Relaxed structures from a DFT study of a Si vacancy near the interface of SiO2 on Si(001) under 1.5% biaxial compression

They can include metastable forms and reference structures, such as a clean host or a free molecule. Learned potentials proposed many of the starting structures, and made any amorphous part.

A periodic cell (H12O138Si265, charge +1, net moment 1 μB), relaxed in HSE06:
415
Lattice="10.7253 10.7253 0 -10.7253 10.7253 0 0.5164 0.1638 30.357" pbc="T T T"
O -7.94 8.043 0.177
O 2.786 8.049 0.16
O -2.526 2.653 0.267
O -2.527 13.375 0.257
Si 1.639 6.971 0.627
Si -6.83 9.159 0.648
Si 3.897 9.166 0.632
Si -6.369 14.763 0.622
Si 4.357 14.763 0.63
Si 1.635 17.687 0.627
Si 1.269 1.27 0.743
Si 1.27 11.998 0.712
Si -1.41 3.713 0.84
Si -3.379 7.242 0.807
Si -1.708 8.956 0.775
Si -3.576 12.235 0.802
Si 7.145 12.235 0.797
Si -1.414 14.438 0.832
Si -3.389 17.959 0.811
Si -1.727 19.673 0.792
Si 2.789 5.305 1.875
Si 2.788 16.026 1.879
Si -2.51 5.418 2.014
Si -5.223 8.063 1.994
Si 0.102 8.072 2.009
Si 5.495 8.07 1.987
Si -7.932 10.741 1.998
Si 2.792 10.747 1.982
Si -2.513 16.138 2.014
Si 0.095 18.789 2.005
Si -5.133 13.436 2.08
Si 5.591 13.431 2.081
Si 0.052 2.572 2.221
Si -2.535 10.662 2.151
Si 8.18 10.663 2.155
Si 0.046 13.284 2.204
Si 4.162 6.636 3.304
Si 4.163 17.351 3.31
Si 1.484 4.012 3.37
Si -3.838 4.074 3.436
Si -1.141 6.673 3.427
Si -9.28 9.403 3.386
Si 1.454 9.413 3.384
Si -6.557 12.072 3.368
Si 4.165 12.068 3.366
Si 1.479 14.722 3.363
Si -3.839 14.802 3.441
Si -1.144 17.393 3.428
Si -3.978 9.398 3.466
Si 6.738 9.398 3.467
Si -1.226 11.958 3.575
Si 9.495 11.957 3.572
Si 2.819 8.01 4.691
Si 2.815 18.728 4.69
Si -2.559 2.674 4.82
Si 0.175 5.333 4.799
Si -5.242 5.35 4.783
Si -2.558 8.02 4.757
Si -5.273 10.749 4.823
Si 5.445 10.746 4.827
Si -7.904 13.4 4.754
Si -2.554 13.403 4.823
Si 2.817 13.391 4.755
Si 0.174 16.049 4.794
Si -5.242 16.093 4.778
Si -2.565 18.744 4.752
Si 0.164 10.663 4.877
Si 0.152 21.381 4.874
Si 1.512 6.695 6.137
Si -6.609 9.345 6.124
Si 4.118 9.346 6.138
Si -6.567 14.735 6.143
Si 1.508 17.411 6.135
Si -1.183 3.991 6.162
Si -3.89 6.685 6.151
Si -1.219 9.328 6.181
Si -9.238 12.055 6.159
Si -3.905 12.073 6.181
Si 1.497 12.053 6.178
Si 6.814 12.07 6.183
Si -1.179 14.716 6.172
Si 4.155 14.715 6.151
Si -3.892 17.42 6.158
Si -1.235 20.05 6.181
Si 0.135 2.647 7.543
Si -2.542 5.327 7.516
Si 2.832 5.354 7.529
Si -5.247 8.027 7.509
Si 0.146 7.998 7.527
Si 5.482 8.035 7.528
Si -7.928 10.686 7.518
Si -2.547 10.711 7.528
Si 2.808 10.682 7.544
Si 8.161 10.704 7.536
Si -5.237 13.408 7.538
Si -2.544 16.058 7.518
Si 2.833 16.072 7.526
Si 0.129 18.712 7.519
Si 0.147 13.379 7.557
Si 5.475 13.38 7.556
Si 1.484 3.996 8.884
Si -1.185 6.652 8.886
Si 4.166 6.685 8.927
Si 1.468 9.34 8.92
Si -3.901 9.362 8.874
Si 6.812 9.377 8.914
Si -6.583 12.042 8.862
Si -1.207 12.037 8.925
Si 4.154 12.011 8.92
Si 9.503 12.038 8.919
Si -3.876 14.726 8.91
Si 1.499 14.728 8.904
Si 6.832 14.727 8.898
Si -1.199 17.379 8.901
Si 4.164 17.41 8.918
Si 1.449 20.07 8.888
Si -2.548 8 10.216
Si -5.252 10.714 10.223
Si -7.901 13.379 10.249
Si -2.567 18.724 10.241
Si 0.155 5.317 10.268
Si 2.813 8.011 10.318
Si 0.142 10.69 10.289
Si 5.467 10.679 10.332
Si -2.553 13.383 10.305
Si 2.847 13.391 10.273
Si 8.137 13.374 10.288
Si 0.148 16.049 10.277
Si -5.205 16.064 10.291
Si 5.526 16.075 10.29
Si 2.784 18.74 10.28
Si 0.117 21.397 10.273
Si -1.232 4.015 11.616
Si -1.23 9.318 11.6
Si -6.577 9.383 11.6
Si -9.234 12.024 11.599
Si -3.946 12.028 11.63
Si 1.52 12.038 11.625
Si -6.554 14.704 11.636
Si -1.255 20.056 11.623
Si 1.506 6.613 11.679
Si -3.842 6.689 11.653
Si 4.155 9.317 11.742
Si 6.766 12.071 11.693
Si -1.176 14.717 11.663
Si 4.187 14.734 11.659
Si -3.865 17.399 11.67
Si 1.467 17.382 11.678
Si 0.105 2.625 12.903
Si -5.216 8.065 12.947
Si -2.622 10.635 12.933
Si 0.093 7.949 12.962
Si 8.068 10.626 12.973
Si -7.909 10.7 13.008
Si 0.196 13.37 12.991
Si -2.525 16.063 13.044
Si 2.871 16.07 13.043
Si 0.034 18.684 13.009
Si 2.892 5.286 13.079
Si -2.495 5.363 13.062
Si 5.496 7.916 13.112
Si 2.842 10.752 13.067
Si -5.262 13.378 13.056
Si 5.48 13.449 13.135
Si 1.439 9.306 14.24
Si -1.244 11.981 14.177
Si 9.437 12.015 14.201
Si 1.457 3.913 14.3
Si 1.436 20.021 14.274
Si -3.914 9.335 14.4
Si -3.855 14.695 14.358
Si 1.544 14.7 14.393
Si 4.235 17.484 14.359
Si -1.151 6.673 14.491
Si 6.764 9.339 14.453
Si -6.532 11.974 14.47
Si 4.136 12.107 14.536
Si 6.875 14.829 14.48
Si -1.258 17.393 14.51
Si 4.272 6.511 14.58
Si 0.026 10.588 15.537
Si 10.776 10.661 15.52
Si 2.823 8.083 15.623
Si -2.465 13.325 15.627
Si 2.484 2.309 15.68
Si 8.263 13.371 15.684
Si 0.204 16.038 15.745
Si 2.789 18.766 15.674
Si 0.317 5.311 15.761
Si -5.014 5.667 15.833
Si -2.556 8.045 15.816
Si 8.065 8.015 15.881
Si -5.192 10.67 15.86
Si 5.496 10.743 15.857
Si 2.998 13.635 15.942
O 1.144 1.141 16.175
O 1.046 11.639 16.264
Si 4.888 5.676 16.843
Si -0.817 14.34 16.925
Si -0.813 3.698 16.965
Si 1.93 6.501 17.032
Si -6.788 9.467 17.081
Si 3.893 9.546 17.078
Si -1.419 9.607 17.067
Si 9.293 9.625 17.086
Si -3.549 11.866 17.074
Si 7.154 11.887 17.099
Si 4.18 15.268 17.059
Si 1.764 17.193 17.054
O 2.373 2.726 17.303
Si 0.782 12.737 17.427
O 2.3 13.319 17.449
O -5.313 14.933 17.393
Si 0.823 2.181 17.53
O 3.345 5.753 17.454
Si -3.887 7.017 17.454
Si 6.657 7.14 17.623
O -2.469 10.752 17.621
O 8.257 10.779 17.602
O 2.987 16.26 17.592
H -7.708 10.44 17.736
H 2.914 10.502 17.653
H -1.261 4.078 18.306
O -0.761 8.827 18.344
O -4.081 12.787 18.318
H -1.304 14.735 18.255
O 1.174 6.988 18.386
O 6.665 12.714 18.408
O 4.944 14.701 18.373
O 1.102 17.852 18.38
O -0.795 19.67 18.42
Si -5.411 8.41 18.597
Si 5.202 8.577 18.708
O 0.252 11.972 18.744
Si -4.565 14.285 18.7
O 0.384 1.259 18.761
Si -0.157 7.532 19.116
Si 6.22 14.086 19.129
O -1.311 17.137 19.114
Si -0.219 18.335 19.149
O -3.261 4.4 19.187
O -1.248 6.33 19.169
O -3.312 15.221 19.152
Si -2.828 5.963 19.367
O -4.769 9.707 19.39
Si -2.883 16.78 19.384
O 5.753 9.859 19.567
O -5.998 7.429 19.778
O 4.586 7.526 19.817
O -5.546 14.18 19.968
Si -0.057 1.272 20.341
Si 0.002 12.026 20.337
O 0.282 8.02 20.586
O -6.135 11.687 20.61
O 5.763 13.768 20.624
O 0.202 18.764 20.643
O 9.08 11.877 20.664
Si -5.199 10.392 20.802
O -1.572 11.986 20.753
O 0.637 13.405 20.846
O 0.427 2.691 20.893
O -3.108 6.319 20.933
O 0.684 10.68 20.93
O -10.071 10.685 20.958
O -3.071 17.115 20.967
Si 5.447 10.338 21.084
Si -6.223 13.232 21.09
O 2.971 2.938 21.207
O 4.421 11.57 21.153
O 3.188 13.847 21.256
Si 4.43 7.594 21.432
Si -6.236 7.683 21.37
Si 0.028 9.318 21.511
Si 4.591 13.133 21.524
O -6.016 9.268 21.641
O -1.583 9.517 21.591
O -3.864 10.862 21.555
Si 0.025 20.055 21.596
O 1.373 4.983 21.735
O 6.84 10.815 21.713
O 2.996 17.943 21.743
Si 1.551 3.364 21.833
O 2.917 7.193 21.792
O 9.155 9.545 21.8
Si -2.288 10.959 21.793
Si 1.696 14.117 21.822
O 1.466 15.731 21.772
O 4.786 9.105 21.892
Si 8.417 10.983 21.863
O 5.417 6.587 22.207
O -5.215 6.839 22.286
Si -3.762 6.15 22.412
Si -3.778 16.841 22.401
O -5.495 13.382 22.523
Si 2.185 6.042 22.647
Si 2.306 16.798 22.646
O -3.722 15.275 22.795
O -3.867 4.596 22.86
O 0.656 9.1 22.962
O 5.091 13.322 23.046
O 0.754 19.839 23.001
O 1.295 2.779 23.309
O -2.036 11.418 23.312
O 8.678 11.638 23.308
O 1.443 13.479 23.279
O 3.309 5.156 23.386
O 3.455 15.954 23.41
O -2.941 6.924 23.57
Si -4.589 14.169 23.602
O -3.119 17.67 23.62
O 1.268 6.706 23.786
O 1.406 17.453 23.801
Si 6.131 14.262 23.853
H 1.765 3.129 24.07
H 1.876 13.845 24.054
Si 0.656 8.13 24.239
Si 0.678 18.818 24.243
O -3.656 13.141 24.405
O 7.166 13.306 24.629
O -0.835 18.445 24.566
Si -2.766 11.83 24.685
Si 7.987 11.922 24.74
O -5.487 14.893 24.738
O -0.821 7.852 24.765
Si 3.857 4.974 24.884
Si -2.233 7.153 25.006
O 5.311 15.091 24.973
Si 3.859 15.784 24.959
Si -2.264 17.882 24.978
O -3.711 10.617 25.211
O 7.026 10.679 25.181
O 1.494 8.842 25.393
O 1.359 19.499 25.509
O 2.716 4.075 25.606
O 4.068 6.4 25.592
O 2.712 14.816 25.581
O -1.599 12.157 25.746
O 3.921 17.208 25.689
O -2.069 5.729 25.77
O 9.178 12.11 25.807
O -2.12 16.475 25.779
O -3.025 8.168 25.979
O 7.813 8.265 25.959
O 5.299 8.727 26.021
O -5.498 8.764 26.088
Si -4.017 9.409 26.245
Si 6.745 9.448 26.206
H -7.878 10.598 26.395
O 0.727 13.333 26.433
O 0.725 2.616 26.487
H 2.941 10.591 26.47
Si 4.443 7.52 26.7
Si -6.35 7.571 26.79
Si -8.646 9.418 26.798
Si 2.147 9.394 26.759
Si 2.006 3.485 26.928
Si -0.773 12.906 26.9
Si 1.996 14.211 26.898
Si -0.771 2.19 26.959
O -1.569 3.56 27.28
Si -1.897 5.145 27.27
O 3.108 8.194 27.308
O -1.543 14.288 27.254
Si -1.893 15.869 27.263
O -7.661 8.274 27.413
O -3.874 10.001 27.749
O 6.838 10.036 27.715
O -7.665 13.253 27.677
O 3.052 13.265 27.663
O -5.523 14.814 27.716
O 5.179 14.841 27.745
O 0.997 9.768 27.833
O 1.622 4.711 27.895
O -5.494 6.782 27.917
O 5.278 6.756 27.861
O 1.602 15.428 27.872
O 0.97 20.564 27.887
O -0.69 5.958 28.003
O -0.686 16.693 27.985
O -3.262 5.376 28.086
O -0.626 11.865 28.136
O -5.393 12.127 28.065
O 5.32 12.149 28.065
O -3.24 16.061 28.116
O 10.083 11.918 28.229
Si -6.215 13.481 28.338
Si 4.493 13.498 28.343
Si -4.812 16.105 28.416
Si 5.9 16.128 28.433
Si -4.642 10.915 28.836
Si 6.078 10.932 28.821
Si 0.572 5.44 28.879
Si 0.087 10.602 28.872
Si 10.774 10.631 28.937
Si 0.569 16.165 28.865
O 1.357 6.618 29.646
O -0.981 9.591 29.557
O 9.703 9.595 29.575
O -5.701 10.001 29.648
O 5.027 10.005 29.631
O 1.368 17.331 29.637
H -3.143 7.16 29.735
H -3.148 17.88 29.737
O 7.119 11.597 29.847
O 0.014 4.366 29.938
O -3.604 11.587 29.859
O -6.355 13.77 29.924
O 4.358 13.776 29.931
O 0.001 15.097 29.926
O -5.048 16.005 30.023
O 5.698 16.002 30.044
H 2.337 2.395 30.147
O 0.958 11.114 30.127
O -9.825 11.101 30.222
H 2.336 13.167 30.164

A periodic cell (H12O138Si265), relaxed in HSE06:
415
Lattice="10.7253 10.7253 0 -10.7253 10.7253 0 0.5164 0.1638 30.357" pbc="T T T"
O -7.942 8.044 0.174
O 2.785 8.047 0.159
O -2.527 2.65 0.266
O -2.528 13.375 0.256
Si 1.638 6.969 0.628
Si -6.831 9.16 0.649
Si 3.897 9.163 0.634
Si -6.367 14.761 0.622
Si 4.359 14.763 0.632
Si 1.634 17.688 0.628
Si 1.271 1.275 0.744
Si 1.271 11.993 0.714
Si -1.413 3.712 0.842
Si -3.38 7.242 0.811
Si -1.708 8.954 0.779
Si -3.577 12.234 0.804
Si 7.145 12.233 0.799
Si -1.415 14.437 0.834
Si -3.387 17.96 0.812
Si -1.724 19.675 0.795
Si 2.79 5.302 1.875
Si 2.789 16.027 1.881
Si -2.512 5.416 2.017
Si -5.225 8.064 1.997
Si 0.103 8.07 2.011
Si 5.495 8.068 1.989
Si -7.933 10.743 1.999
Si 2.793 10.744 1.984
Si -2.513 16.138 2.016
Si 0.096 18.79 2.009
Si -5.132 13.436 2.083
Si 5.591 13.43 2.084
Si 0.048 2.57 2.223
Si -2.535 10.662 2.153
Si 8.179 10.662 2.159
Si 0.047 13.284 2.204
Si 4.161 6.634 3.306
Si 4.162 17.354 3.313
Si 1.483 4.01 3.371
Si -3.84 4.073 3.441
Si -1.142 6.672 3.43
Si -9.28 9.405 3.389
Si 1.453 9.412 3.388
Si -6.557 12.073 3.371
Si 4.164 12.067 3.369
Si 1.478 14.723 3.364
Si -3.839 14.802 3.444
Si -1.145 17.393 3.431
Si -3.979 9.4 3.468
Si 6.737 9.397 3.47
Si -1.226 11.959 3.576
Si 9.492 11.957 3.577
Si 2.819 8.008 4.695
Si 2.814 18.73 4.694
Si -2.56 2.674 4.827
Si 0.175 5.332 4.801
Si -5.244 5.352 4.787
Si -2.559 8.02 4.759
Si 5.444 10.745 4.83
Si -5.273 10.751 4.827
Si -7.904 13.401 4.758
Si -2.554 13.404 4.826
Si 2.816 13.392 4.756
Si 0.172 16.049 4.798
Si -5.243 16.092 4.782
Si -2.566 18.743 4.757
Si 0.163 10.664 4.879
Si 0.151 21.382 4.878
Si 1.511 6.693 6.141
Si -6.61 9.349 6.128
Si 4.118 9.345 6.141
Si -6.567 14.735 6.148
Si 1.505 17.412 6.138
Si -1.182 3.991 6.167
Si -3.892 6.689 6.154
Si -1.222 9.33 6.183
Si -9.238 12.056 6.164
Si -3.907 12.076 6.186
Si 1.494 12.055 6.181
Si 6.812 12.068 6.189
Si -1.181 14.718 6.176
Si 4.152 14.717 6.153
Si -3.893 17.419 6.163
Si -1.236 20.05 6.185
Si -2.544 5.329 7.517
Si 2.833 5.355 7.535
Si -5.248 8.033 7.514
Si 0.145 7.999 7.528
Si 5.48 8.034 7.534
Si -7.926 10.691 7.525
Si -2.549 10.713 7.532
Si 2.806 10.683 7.545
Si 8.159 10.701 7.543
Si -5.237 13.412 7.546
Si -2.547 16.058 7.526
Si 2.829 16.073 7.53
Si 0.125 18.711 7.524
Si 0.138 2.649 7.55
Si 0.144 13.38 7.56
Si 5.472 13.382 7.558
Si 1.49 3.996 8.894
Si -1.189 6.654 8.887
Si 4.168 6.683 8.934
Si 1.466 9.341 8.921
Si -3.908 9.374 8.883
Si 6.812 9.371 8.924
Si -6.583 12.048 8.873
Si -1.212 12.042 8.93
Si 4.15 12.013 8.921
Si 9.503 12.038 8.922
Si -3.878 14.728 8.923
Si 1.49 14.734 8.909
Si 6.83 14.728 8.899
Si -1.203 17.38 8.909
Si 4.162 17.413 8.918
Si 1.449 20.072 8.889
Si -2.553 8.005 10.213
Si -5.245 10.734 10.242
Si 0.154 5.321 10.267
Si 2.811 8.012 10.319
Si 0.139 10.691 10.287
Si 5.462 10.68 10.332
Si -7.887 13.391 10.268
Si -2.553 13.383 10.316
Si 2.84 13.393 10.272
Si 8.136 13.375 10.289
Si 0.135 16.045 10.289
Si -5.206 16.067 10.307
Si 5.523 16.076 10.289
Si -2.575 18.713 10.257
Si 2.785 18.744 10.281
Si 0.117 21.399 10.276
Si -1.232 4.016 11.614
Si -1.238 9.323 11.598
Si -6.578 9.392 11.599
Si -9.23 12.026 11.598
Si 1.514 12.042 11.625
Si -1.254 20.053 11.623
Si 1.504 6.613 11.679
Si -3.846 6.693 11.651
Si 4.153 9.318 11.743
Si -3.96 12.061 11.663
Si 6.764 12.069 11.692
Si -6.53 14.698 11.67
Si -1.2 14.733 11.684
Si 4.184 14.734 11.658
Si -3.853 17.376 11.698
Si 1.464 17.384 11.673
Si 0.11 2.628 12.901
Si -5.218 8.072 12.945
Si -2.621 10.647 12.929
Si 0.083 7.95 12.953
Si 8.068 10.624 12.972
Si -7.9 10.713 13.012
Si 0.181 13.37 12.984
Si 2.866 16.07 13.039
Si 0.032 18.679 13.009
Si 2.898 5.301 13.081
Si -2.499 5.365 13.057
Si 5.491 7.913 13.109
Si 2.832 10.751 13.062
Si 5.474 13.446 13.133
Si -5.182 13.459 13.129
Si -2.586 15.99 13.104
Si 1.398 9.332 14.231
Si -1.279 12.017 14.191
Si 9.439 12.015 14.195
Si 1.462 3.919 14.295
Si 1.439 20.023 14.264
Si -3.918 9.348 14.394
Si 6.763 9.334 14.447
Si -6.51 12.003 14.45
Si 1.532 14.7 14.382
Si 4.231 17.487 14.351
Si -1.158 6.676 14.485
Si 4.129 12.102 14.534
Si 6.873 14.826 14.472
Si -1.27 17.372 14.484
Si 4.226 6.572 14.593
Si -4.043 14.914 14.6
Si -0.004 10.617 15.517
Si 10.779 10.659 15.514
Si 2.774 8.129 15.616
Si -2.537 13.383 15.572
Si 0.317 5.318 15.749
Si -8.227 13.039 15.673
Si 8.263 13.37 15.678
Si 0.19 16.031 15.74
Si 2.785 18.766 15.669
Si -5.019 5.664 15.822
Si -2.563 8.051 15.807
Si 8.072 8.004 15.865
Si -5.193 10.689 15.855
Si 5.494 10.737 15.852
Si 2.983 13.635 15.931
O 1.147 1.139 16.166
O 1.046 11.627 16.264
Si 4.905 5.629 16.753
Si -0.853 14.322 16.893
Si -0.81 3.701 16.952
Si 1.939 6.508 17.013
Si 4.173 15.263 17.043
Si 1.757 17.184 17.04
Si -6.785 9.471 17.067
Si -1.424 9.617 17.053
Si 3.885 9.55 17.079
Si 9.29 9.616 17.071
Si -3.537 11.894 17.056
Si 7.153 11.881 17.089
O 2.374 2.724 17.298
O 3.35 5.752 17.394
Si -3.893 7.017 17.442
Si 0.762 12.741 17.409
O 2.28 13.33 17.437
Si 0.824 2.181 17.514
O -5.39 14.916 17.465
Si 6.654 7.098 17.575
O -2.473 10.761 17.611
O 8.258 10.775 17.591
O 2.987 16.26 17.583
H -7.709 10.433 17.735
H 2.954 10.531 17.694
H -1.302 14.731 18.234
H -1.254 4.074 18.297
O -0.756 8.829 18.326
O -4.087 12.779 18.323
O 1.178 6.973 18.379
O 6.667 12.706 18.402
O 4.942 14.693 18.357
O 1.099 17.845 18.37
O -0.799 19.665 18.411
Si -5.419 8.405 18.586
Si 5.21 8.54 18.675
O 0.245 11.981 18.737
Si -4.58 14.272 18.717
O 0.386 1.264 18.752
Si -0.153 7.531 19.093
Si 6.219 14.083 19.111
O -1.314 17.129 19.11
Si -0.225 18.326 19.134
O -3.262 4.398 19.172
O -1.251 6.333 19.154
O -3.319 15.209 19.153
Si -2.83 5.962 19.349
O -4.772 9.691 19.397
Si -2.891 16.77 19.36
O 5.77 9.822 19.541
O -6.01 7.42 19.766
O 4.588 7.504 19.8
O -5.517 14.152 20.023
Si -0.055 1.266 20.328
Si -0.006 12.02 20.326
O 0.278 8.015 20.571
O -6.143 11.661 20.64
O 5.761 13.776 20.611
O 0.203 18.755 20.63
O 9.081 11.87 20.654
Si -5.199 10.37 20.81
O -1.577 11.974 20.75
O 0.428 2.68 20.897
O -3.105 6.307 20.924
O -10.072 10.677 20.945
O 0.681 10.674 20.917
O 0.628 13.391 20.857
O -3.082 17.11 20.95
Si 5.452 10.321 21.047
O 4.434 11.562 21.11
Si -6.219 13.206 21.12
O 2.975 2.917 21.232
O 3.185 13.83 21.252
Si 4.429 7.586 21.411
Si -6.24 7.662 21.358
Si 0.03 9.309 21.498
Si 4.595 13.12 21.501
O -1.579 9.508 21.602
O -3.865 10.841 21.565
Si 0.025 20.045 21.579
O 1.377 4.969 21.736
O -6.01 9.241 21.651
O 6.839 10.801 21.692
O 2.991 17.927 21.738
Si 1.55 3.35 21.839
O 2.917 7.183 21.781
O 9.156 9.536 21.789
Si -2.288 10.949 21.794
Si 8.415 10.972 21.846
Si 1.696 14.099 21.823
O 1.461 15.713 21.776
O 4.779 9.1 21.865
O 5.413 6.588 22.204
O -5.223 6.805 22.269
Si -3.764 6.133 22.397
Si -3.783 16.832 22.382
Si 2.19 6.033 22.64
O -5.505 13.349 22.565
Si 2.301 16.785 22.641
O -3.736 15.265 22.783
O -3.861 4.579 22.852
O 0.669 9.09 22.947
O 5.097 13.301 23.027
O 0.752 19.83 22.988
O 1.28 2.775 23.319
O -2.039 11.419 23.312
O 8.671 11.624 23.296
O 1.454 13.462 23.283
O 3.314 5.151 23.386
O 3.449 15.943 23.409
O -2.956 6.912 23.563
Si -4.588 14.164 23.611
O -3.117 17.653 23.608
O 1.273 6.697 23.781
Si 6.131 14.244 23.838
O 1.401 17.445 23.796
H 1.757 3.123 24.076
H 1.89 13.836 24.053
Si 0.656 8.122 24.224
Si 0.674 18.812 24.231
O -3.641 13.152 24.422
O 7.164 13.293 24.622
O -0.839 18.444 24.56
O -0.827 7.845 24.737
Si -2.762 11.832 24.687
Si 7.99 11.912 24.728
O -5.479 14.899 24.747
Si 3.86 4.974 24.884
Si -2.237 7.149 24.991
O 5.308 15.07 24.96
Si 3.862 15.774 24.953
Si -2.268 17.873 24.965
O -3.712 10.622 25.214
O 7.031 10.671 25.181
O 1.481 8.832 25.39
O 1.356 19.495 25.498
O 2.721 4.075 25.609
O 4.064 6.402 25.591
O 2.713 14.816 25.586
O -1.59 12.148 25.748
O 3.937 17.2 25.68
O -2.069 5.73 25.764
O 9.185 12.107 25.791
O -2.117 16.469 25.772
O 7.805 8.252 25.95
O -3.022 8.17 25.966
O 5.295 8.728 26.025
O -5.495 8.763 26.089
Si -4.014 9.409 26.243
Si 6.745 9.442 26.205
H -7.878 10.588 26.389
O 0.729 13.333 26.44
O 0.729 2.614 26.484
H 2.93 10.586 26.456
Si 4.438 7.52 26.7
Si -6.347 7.565 26.784
Si -8.649 9.408 26.788
Si 2.137 9.39 26.752
Si -0.769 2.186 26.948
Si 2.009 3.482 26.929
Si -0.772 12.903 26.903
Si 1.998 14.21 26.902
O -1.568 3.557 27.268
Si -1.895 5.143 27.262
O 3.102 8.194 27.305
O -1.546 14.284 27.253
Si -1.893 15.866 27.258
O 3.061 18.987 27.4
O -3.871 9.997 27.75
O 6.842 10.03 27.715
O -7.662 13.249 27.678
O 3.055 13.262 27.664
O -5.521 14.812 27.715
O 5.184 14.836 27.743
O 0.991 9.767 27.829
O 1.624 4.705 27.899
O -5.493 6.777 27.915
O 5.272 6.754 27.861
O 1.606 15.427 27.877
O 0.968 20.555 27.878
O -0.686 5.953 27.996
O -0.684 16.688 27.98
O -3.259 5.374 28.081
O -0.626 11.866 28.141
O -5.389 12.123 28.062
O 5.322 12.144 28.066
O -3.241 16.063 28.109
O 10.081 11.912 28.216
Si -6.211 13.478 28.338
Si 4.496 13.495 28.345
Si -4.812 16.104 28.415
Si 5.903 16.124 28.432
Si -4.639 10.912 28.836
Si 6.08 10.926 28.822
Si 0.572 5.437 28.879
Si 0.085 10.599 28.874
Si 10.779 10.631 28.93
Si 0.568 16.164 28.867
O 1.356 6.616 29.645
O -0.983 9.588 29.558
O 9.71 9.6 29.578
O -5.701 10 29.647
O 5.028 10 29.63
O 1.364 17.332 29.638
H -3.142 7.16 29.738
H -3.146 17.881 29.738
O 7.12 11.593 29.848
O 0.007 4.365 29.937
O -3.603 11.587 29.858
O -6.348 13.766 29.923
O 4.36 13.776 29.932
O -0.003 15.097 29.925
O -5.046 16.002 30.022
O 5.702 15.999 30.042
O 0.96 11.107 30.128
H 2.34 2.415 30.164
O -9.809 11.111 30.201
H 2.34 13.156 30.16
